Relaxed structures from a DFT study of the ligand transfer F* + Hacac → acac* + HF, which hands acac to a top Zr atom (originally bonded to 6 F) on β-ZrF4(-111)

They can include metastable forms and reference structures, such as a clean host or a free molecule. Learned potentials proposed many of the starting structures, and made any amorphous part.

A slab (C5F108H8O2Zr27), relaxed in r2SCAN+rVV10 with the first 40 atoms held:
150
Lattice="12.5928 0 0 -5.6259 14.2797 0 0 0 25" pbc="T T F"
F 6.562 5.092 6
F 6.148 13.282 6.018
F -0.37 8.184 6.238
F 1.135 10.67 6.421
F 6.27 8.835 6.526
F -0.159 4.394 6.559
F 0.443 13.901 6.705
F 3.51 0.959 6.776
F 0.489 1.557 6.794
F 4.364 11.042 6.801
F -3.847 11.376 6.829
F 8.179 2.036 6.931
F 2.119 6.652 6.933
F -2.265 6.295 7.135
F 5.268 2.695 7.272
Zr 12.093 0.12 7.498
Zr 0.02 9.569 7.461
F -1.667 10.677 7.642
F 10.385 1.208 7.726
Zr 5.885 4.556 7.659
F 4.163 5.598 7.713
Zr 5.387 9.849 7.846
Zr 4.942 0.502 7.925
Zr -1.109 5.087 8.024
F 9.955 3.728 8.215
F 3.912 8.376 8.154
F -2.123 13.208 8.306
F -4.617 13.315 8.34
F 6.993 10.913 8.529
F 7.528 3.866 8.616
F 1.436 8.527 8.563
Zr -3.421 11.593 8.655
F 5.202 13.104 8.728
Zr 8.681 2.07 8.759
F 0.542 6.084 8.799
Zr 2.582 6.747 8.757
F -1.248 8.412 8.835
F 6.688 1.378 8.873
F 6.454 6.139 8.859
F 0.396 10.797 9.154
F 6.266 8.58 9.333
F -0.277 3.609 9.359
F -3.411 9.605 9.406
F 8.829 0.106 9.486
F -0.198 0.924 9.488
F 4.966 4.025 9.528
F 4.411 10.834 9.542
F 0.04 13.435 9.497
F 4.032 1.585 9.558
F 2.607 4.792 9.669
F -1.963 6.075 9.756
F 4.331 6.807 10.076
F 8.287 7.263 10.131
F 10.342 2.177 10.175
F -1.758 11.535 10.171
F 2.162 12.156 10.174
F 1.712 2.474 10.369
Zr -2.424 7.992 10.408
Zr 4.094 12.692 10.395
F -4.25 12.079 10.626
Zr 3.59 3.193 10.749
Zr 6.252 7.118 10.721
F 7.913 2.598 10.837
F 1.866 7.237 10.808
Zr 0.148 11.912 10.84
Zr -0.326 2.304 10.95
F -0.496 7.917 11.136
F 5.977 12.775 11.132
F 6.81 5.151 11.258
F 0.897 9.915 11.393
F 5.552 2.914 11.549
F 5.693 8.975 11.606
F -0.904 4.249 11.688
F 0.327 0.498 11.889
F -2.56 9.327 11.858
F -0.543 13.658 11.922
F 3.765 14.062 11.92
F 4.033 11.311 11.998
F 9.18 4.292 12.149
F 3.467 4.645 12.143
F -2.567 6.702 12.119
F 3.47 1.762 12.204
F 3.167 8.908 12.185
F 5.051 6.661 12.422
F 7.472 7.368 12.42
F -3.086 13.673 12.39
F 10.885 1.922 12.51
Zr 7.232 3.559 12.514
Zr 1.079 8.186 12.471
F -0.918 11.242 12.488
F 1.489 12.1 12.491
Zr -4.999 12.785 12.54
F 0.871 2.852 12.632
F -0.141 6.478 13.111
F 6.309 11.141 13.124
F -3.747 11.161 13.062
Zr -1.794 5.147 13.29
Zr 4.756 9.717 13.258
F 8.248 2.009 13.431
F 2.302 6.727 13.415
Zr 4.133 0.139 13.612
F 5.577 1.502 13.636
F -0.7 8.848 13.573
F 5.648 13.581 13.589
F 5.478 4.22 13.676
Zr 9.937 0.715 13.89
F 7.745 5.131 13.873
F 1.62 9.652 13.918
Zr 4.051 5.763 14.038
Zr -2.087 10.37 13.975
F 9.115 8.739 14.148
F 6.474 8.881 14.24
F 4.116 8.15 14.35
F -2.025 12.543 14.336
F 2.972 13.458 14.293
F 2.383 1.242 14.369
F 10.131 3.685 14.381
F 2.704 4.054 14.424
F -4.668 13.198 14.375
F 0.368 13.347 14.379
F -0.122 4.42 14.48
Zr 7.783 7.206 14.505
F 3.679 10.928 14.51
Zr 1.625 11.751 14.545
F 9.78 6.347 14.627
F -0.529 1.595 14.682
Zr 1.09 2.768 14.725
F 5.894 6.428 14.854
F -0.197 10.927 14.971
O 4.387 0.523 15.708
F 9.725 1.053 15.735
H 5.904 1.416 15.655
F -2.559 10.388 15.814
F 3.591 5.928 15.858
O 6.671 1.665 16.223
F 7.9 7.395 16.373
F 1.929 11.97 16.402
F 1.259 2.815 16.609
H -3.2 13.539 16.734
H -1.98 12.297 16.933
C -1.199 14.253 16.865
C -2.271 13.303 17.251
C 6.559 1.075 17.388
C 5.487 0.269 17.735
H 8.606 0.953 17.838
C 7.694 1.343 18.296
H -2.416 13.285 18.33
H 7.833 2.421 18.397
H -0.136 14.099 18.716
H 7.545 0.892 19.273

A slab (C5F108H8O2Zr27), relaxed in r2SCAN+rVV10 with the first 40 atoms held:
150
Lattice="12.5928 0 0 -5.6259 14.2797 0 0 0 25" pbc="T T F"
F 6.562 5.092 6
F 6.148 13.282 6.018
F -0.37 8.184 6.238
F 1.135 10.67 6.421
F 6.27 8.835 6.526
F -0.159 4.394 6.559
F 0.443 13.901 6.705
F 3.51 0.959 6.776
F 0.489 1.557 6.794
F 4.364 11.042 6.801
F -3.847 11.376 6.829
F 8.179 2.036 6.931
F 2.119 6.652 6.933
F -2.265 6.295 7.135
F 5.268 2.695 7.272
Zr 12.093 0.12 7.498
Zr 0.02 9.569 7.461
F -1.667 10.677 7.642
F 10.385 1.208 7.726
Zr 5.885 4.556 7.659
F 4.163 5.598 7.713
Zr 5.387 9.849 7.846
Zr 4.942 0.502 7.925
Zr -1.109 5.087 8.024
F 9.955 3.728 8.215
F 3.912 8.376 8.154
F -2.123 13.208 8.306
F -4.617 13.315 8.34
F 6.993 10.913 8.529
F 7.528 3.866 8.616
F 1.436 8.527 8.563
Zr -3.421 11.593 8.655
F 5.202 13.104 8.728
Zr 8.681 2.07 8.759
F 0.542 6.084 8.799
Zr 2.582 6.747 8.757
F -1.248 8.412 8.835
F 6.688 1.378 8.873
F 6.454 6.139 8.859
F 0.396 10.797 9.154
F 6.267 8.583 9.33
F -0.278 3.607 9.358
F -3.412 9.605 9.404
F 8.829 0.106 9.489
F -0.191 0.924 9.488
F 4.981 4.012 9.542
F 4.41 10.835 9.541
F 0.034 13.444 9.511
F 4.029 1.581 9.555
F 2.619 4.791 9.67
F -1.963 6.076 9.758
F 4.331 6.812 10.077
F 8.286 7.265 10.133
F 10.345 2.171 10.172
F -1.76 11.537 10.169
F 2.159 12.161 10.175
F 1.713 2.481 10.379
Zr -2.424 7.994 10.404
Zr 4.093 12.691 10.396
F -4.253 12.081 10.629
Zr 6.249 7.126 10.72
F 7.923 2.612 10.825
Zr 3.599 3.181 10.759
F 1.866 7.229 10.801
Zr 0.146 11.915 10.842
Zr -0.327 2.301 10.951
F -0.492 7.931 11.126
F 5.972 12.773 11.142
F 6.791 5.155 11.247
F 0.925 9.917 11.386
F 5.566 2.875 11.576
F 5.709 8.987 11.607
F -0.911 4.246 11.684
F 0.319 0.495 11.893
F -2.559 9.331 11.854
F 3.759 14.059 11.926
F 4.024 11.307 11.997
F -0.554 13.652 11.951
F 9.177 4.319 12.128
F 3.481 4.644 12.142
F -2.562 6.717 12.12
F 3.469 1.748 12.2
F 3.182 8.893 12.173
F 5.048 6.677 12.427
F 7.47 7.355 12.42
F -3.095 13.665 12.402
F 10.875 1.919 12.508
Zr 7.243 3.58 12.5
Zr 1.086 8.185 12.459
F -0.906 11.21 12.473
F 1.485 12.111 12.494
Zr -5 12.779 12.547
F 0.856 2.853 12.64
F -0.129 6.469 13.084
F -3.773 11.139 13.065
F 6.293 11.149 13.141
Zr -1.792 5.158 13.282
Zr 4.752 9.713 13.258
F 8.212 2.009 13.421
F 2.306 6.728 13.412
F -0.688 8.83 13.562
F 5.642 13.584 13.612
Zr 4.118 0.119 13.654
F 5.49 4.233 13.663
F 5.487 1.5 13.768
Zr 9.928 0.717 13.888
F 7.753 5.133 13.878
F 1.639 9.647 13.905
Zr 4.051 5.763 14.038
Zr -2.088 10.346 13.961
F 9.1 8.73 14.119
F 6.47 8.877 14.234
F -2.046 12.457 14.312
F 2.951 13.461 14.297
F 2.375 1.266 14.368
F 10.123 3.686 14.352
F 2.688 4.067 14.415
F 4.111 8.156 14.36
F -4.657 13.218 14.378
F 0.331 13.332 14.392
F -0.135 4.435 14.484
Zr 7.78 7.205 14.506
F 3.679 10.933 14.51
Zr 1.625 11.739 14.538
F 9.783 6.351 14.628
F -0.547 1.605 14.697
Zr 1.074 2.782 14.732
F 5.894 6.427 14.861
F -0.18 10.903 14.951
F 9.642 1.111 15.708
O 4.06 0.236 15.814
F -2.49 10.274 15.819
H 6.458 1.085 15.853
F 3.595 5.924 15.859
H -2.977 13.535 16.304
F 7.906 7.434 16.37
F 1.917 11.947 16.402
F 1.243 2.864 16.613
C -0.724 14.206 16.74
C 6.191 0.667 16.819
O -3.279 12.887 16.98
H 6.991 0.033 17.197
H 6.059 1.495 17.525
C -1.045 13.237 17.695
C -2.279 12.606 17.771
H -2.718 10.616 18.232
H -0.295 12.971 18.426
C -2.588 11.559 18.769
H -3.536 11.784 19.259
H -1.796 11.455 19.504

A slab (C5F108H8O2Zr27), relaxed in r2SCAN+rVV10 with the first 40 atoms held:
150
Lattice="12.5928 0 0 -5.6259 14.2797 0 0 0 25" pbc="T T F"
F 6.562 5.092 6
F 6.148 13.282 6.018
F -0.37 8.184 6.238
F 1.135 10.67 6.421
F 6.27 8.835 6.526
F -0.159 4.394 6.559
F 0.443 13.901 6.705
F 3.51 0.959 6.776
F 0.489 1.557 6.794
F 4.364 11.042 6.801
F -3.847 11.376 6.829
F 8.179 2.036 6.931
F 2.119 6.652 6.933
F -2.265 6.295 7.135
F 5.268 2.695 7.272
Zr 12.093 0.12 7.498
Zr 0.02 9.569 7.461
F -1.667 10.677 7.642
F 10.385 1.208 7.726
Zr 5.885 4.556 7.659
F 4.163 5.598 7.713
Zr 5.387 9.849 7.846
Zr 4.942 0.502 7.925
Zr -1.109 5.087 8.024
F 9.955 3.728 8.215
F 3.912 8.376 8.154
F -2.123 13.208 8.306
F -4.617 13.315 8.34
F 6.993 10.913 8.529
F 7.528 3.866 8.616
F 1.436 8.527 8.563
Zr -3.421 11.593 8.655
F 5.202 13.104 8.728
Zr 8.681 2.07 8.759
F 0.542 6.084 8.799
Zr 2.582 6.747 8.757
F -1.248 8.412 8.835
F 6.688 1.378 8.873
F 6.454 6.139 8.859
F 0.396 10.797 9.154
F 6.267 8.581 9.332
F -0.277 3.608 9.36
F -3.413 9.606 9.403
F 8.83 0.106 9.486
F -0.198 0.924 9.489
F 4.963 4.026 9.527
F 4.412 10.833 9.541
F 0.041 13.431 9.493
F 4.032 1.582 9.561
F 2.606 4.793 9.672
F -1.963 6.074 9.757
F 4.331 6.808 10.076
F 8.287 7.263 10.131
F 10.344 2.176 10.178
F -1.759 11.534 10.17
F 2.164 12.155 10.174
F 1.713 2.472 10.37
Zr -2.425 7.994 10.407
Zr 4.095 12.69 10.395
F -4.248 12.085 10.628
Zr 6.252 7.118 10.719
F 7.916 2.597 10.831
Zr 3.591 3.192 10.751
F 1.866 7.24 10.812
Zr 0.147 11.912 10.841
Zr -0.327 2.304 10.95
F -0.499 7.911 11.138
F 5.979 12.783 11.134
F 6.816 5.153 11.251
F 0.885 9.913 11.397
F 5.556 2.907 11.537
F 5.687 8.972 11.603
F -0.896 4.25 11.692
F 0.334 0.502 11.891
F -2.566 9.327 11.854
F -0.527 13.67 11.916
F 3.759 14.061 11.919
F 4.038 11.31 11.996
F 9.186 4.289 12.142
F 3.463 4.645 12.146
F -2.574 6.704 12.12
F 3.476 1.77 12.218
F 3.162 8.91 12.193
F 5.052 6.657 12.42
F 7.47 7.374 12.419
F -3.077 13.681 12.4
F 10.893 1.922 12.518
Zr 7.233 3.559 12.506
Zr 1.074 8.186 12.476
F -0.928 11.257 12.491
F 1.487 12.091 12.49
Zr -4.993 12.79 12.539
F 0.88 2.853 12.632
F -0.143 6.484 13.118
F 6.313 11.14 13.118
F -3.742 11.169 13.062
Zr -1.798 5.152 13.286
Zr 4.758 9.716 13.258
F 8.251 2.014 13.422
F 2.303 6.72 13.423
Zr 4.163 0.14 13.615
F 5.595 1.516 13.645
F 5.485 4.231 13.643
F -0.709 8.855 13.573
F 5.653 13.582 13.589
Zr 9.929 0.707 13.886
F 7.754 5.136 13.864
F 1.612 9.649 13.924
Zr 4.057 5.762 14.037
Zr -2.088 10.384 13.99
F 9.117 8.748 14.159
F 6.473 8.881 14.241
F 4.122 8.134 14.346
F -2.026 12.563 14.347
F 2.973 13.444 14.292
F 2.38 1.234 14.386
F 10.13 3.7 14.385
F 2.718 4.046 14.431
F -4.672 13.194 14.381
F 0.363 13.351 14.375
F -0.118 4.422 14.474
Zr 7.788 7.208 14.502
F 3.677 10.919 14.504
F 9.783 6.356 14.629
Zr 1.619 11.751 14.551
F -0.523 1.593 14.698
Zr 1.086 2.771 14.717
F 5.899 6.421 14.853
F -0.207 10.929 14.971
O 4.393 0.597 15.714
F 9.678 1.095 15.708
H 5.212 2.082 15.779
F -2.584 10.433 15.819
F 3.611 5.908 15.873
O 5.326 2.903 16.322
F 7.889 7.4 16.372
F 1.939 11.911 16.404
H -3.494 13.595 16.414
F 1.275 2.845 16.604
C 3.803 0.537 16.852
H -2.115 12.726 17.025
C -2.686 13.649 17.151
C 4.69 2.737 17.46
C 3.98 1.587 17.765
H 4.313 4.761 17.873
H -3.104 13.699 18.153
C 4.78 3.903 18.364
H 5.828 4.163 18.524
H 3.479 1.537 18.719
H 4.292 3.713 19.315

A slab (C5F107H7O2Zr27), relaxed in r2SCAN+rVV10 with the first 40 atoms held:
148
Lattice="12.5928 0 0 -5.6259 14.2797 0 0 0 25" pbc="T T F"
F 6.562 5.092 6
F 6.148 13.282 6.018
F -0.37 8.184 6.238
F 1.135 10.67 6.421
F 6.27 8.835 6.526
F -0.159 4.394 6.559
F 0.443 13.901 6.705
F 3.51 0.959 6.776
F 0.489 1.557 6.794
F 4.364 11.042 6.801
F -3.847 11.376 6.829
F 8.179 2.036 6.931
F 2.119 6.652 6.933
F -2.265 6.295 7.135
F 5.268 2.695 7.272
Zr 12.093 0.12 7.498
Zr 0.02 9.569 7.461
F -1.667 10.677 7.642
F 10.385 1.208 7.726
Zr 5.885 4.556 7.659
F 4.163 5.598 7.713
Zr 5.387 9.849 7.846
Zr 4.942 0.502 7.925
Zr -1.109 5.087 8.024
F 9.955 3.728 8.215
F 3.912 8.376 8.154
F -2.123 13.208 8.306
F -4.617 13.315 8.34
F 6.993 10.913 8.529
F 7.528 3.866 8.616
F 1.436 8.527 8.563
Zr -3.421 11.593 8.655
F 5.202 13.104 8.728
Zr 8.681 2.07 8.759
F 0.542 6.084 8.799
Zr 2.582 6.747 8.757
F -1.248 8.412 8.835
F 6.688 1.378 8.873
F 6.454 6.139 8.859
F 0.396 10.797 9.154
F 6.266 8.593 9.343
F -0.293 3.623 9.382
F -3.405 9.603 9.401
F 8.806 0.094 9.463
F -0.153 0.973 9.471
F 4.008 1.581 9.534
F 4.397 10.834 9.533
F 0.053 13.412 9.457
F 5.021 3.994 9.564
F 2.646 4.787 9.66
F -1.968 6.079 9.756
F 4.326 6.811 10.081
F 8.284 7.273 10.145
F 10.353 2.149 10.162
F -1.765 11.541 10.169
F 2.146 12.141 10.179
F 1.707 2.541 10.438
Zr -2.419 7.995 10.417
Zr 4.072 12.696 10.386
F -4.275 12.031 10.614
Zr 3.621 3.173 10.749
Zr 6.237 7.14 10.727
F 7.938 2.631 10.803
F 1.864 7.248 10.819
Zr 0.132 11.918 10.83
Zr -0.33 2.311 10.982
F -0.487 7.889 11.15
F 5.953 12.721 11.12
F 6.783 5.168 11.233
F 0.797 9.944 11.44
F 5.593 2.821 11.635
F 5.642 8.979 11.616
F -0.835 4.263 11.718
F -2.534 9.364 11.844
F -0.493 13.785 11.829
F 0.243 0.454 11.86
F 3.765 14.076 11.899
F 3.993 11.32 11.992
F 3.486 1.691 12.131
F 9.223 4.317 12.099
F 3.505 4.63 12.126
F -2.544 6.718 12.131
F 3.12 8.924 12.195
F -3.115 13.615 12.29
F 5.024 6.664 12.448
F 7.456 7.395 12.412
F 10.817 1.972 12.496
Zr 7.291 3.614 12.479
Zr 1.075 8.187 12.495
F -1.009 11.425 12.524
F 1.438 12.144 12.486
Zr 7.551 12.763 12.516
F 0.858 2.685 12.747
F 6.288 11.147 13.142
F -3.766 11.18 13.101
F -0.121 6.528 13.195
Zr -1.781 5.147 13.316
Zr 4.715 9.741 13.275
F 8.154 2.007 13.407
F 2.35 6.72 13.421
Zr 4.095 0.062 13.498
F -0.716 8.903 13.568
F 5.568 13.564 13.615
F 5.542 4.201 13.661
F 7.767 5.191 13.824
Zr 9.928 0.754 13.903
F 1.597 9.698 13.93
Zr 4.048 5.658 14.025
Zr -2.102 10.4 13.999
F 9.108 8.759 14.133
F 5.144 1.517 14.177
F 6.465 8.889 14.234
F -4.712 13.295 14.309
F 2.893 13.509 14.274
F 2.532 1.191 14.4
F 10.017 3.732 14.386
F 2.76 3.931 14.366
F -0.174 4.32 14.363
F 4.078 8.274 14.423
F 0.262 13.4 14.358
Zr 7.768 7.236 14.5
F 3.645 11.006 14.496
Zr 1.601 11.807 14.545
F -2.13 12.658 14.466
F 9.784 6.379 14.632
F 11.917 1.634 14.668
F 5.866 6.429 14.833
Zr 1.087 2.663 14.859
F -0.238 10.989 14.946
F 9.591 1.116 15.719
F 3.58 5.861 15.848
F -2.58 10.391 15.825
F 7.872 7.416 16.371
F 1.884 11.967 16.402
O 1.172 1.389 16.506
O 1.173 3.967 16.469
C 1.435 3.908 17.727
C 1.385 1.478 17.765
H 2.355 5.794 17.902
H -3.55 13.768 17.991
H 0.647 5.784 18.299
C 1.562 2.702 18.41
C 1.577 5.221 18.411
C 1.413 0.186 18.506
H -5.211 14.022 18.474
H 1.72 0.313 19.541
H 1.759 2.716 19.471
H 1.815 5.113 19.465
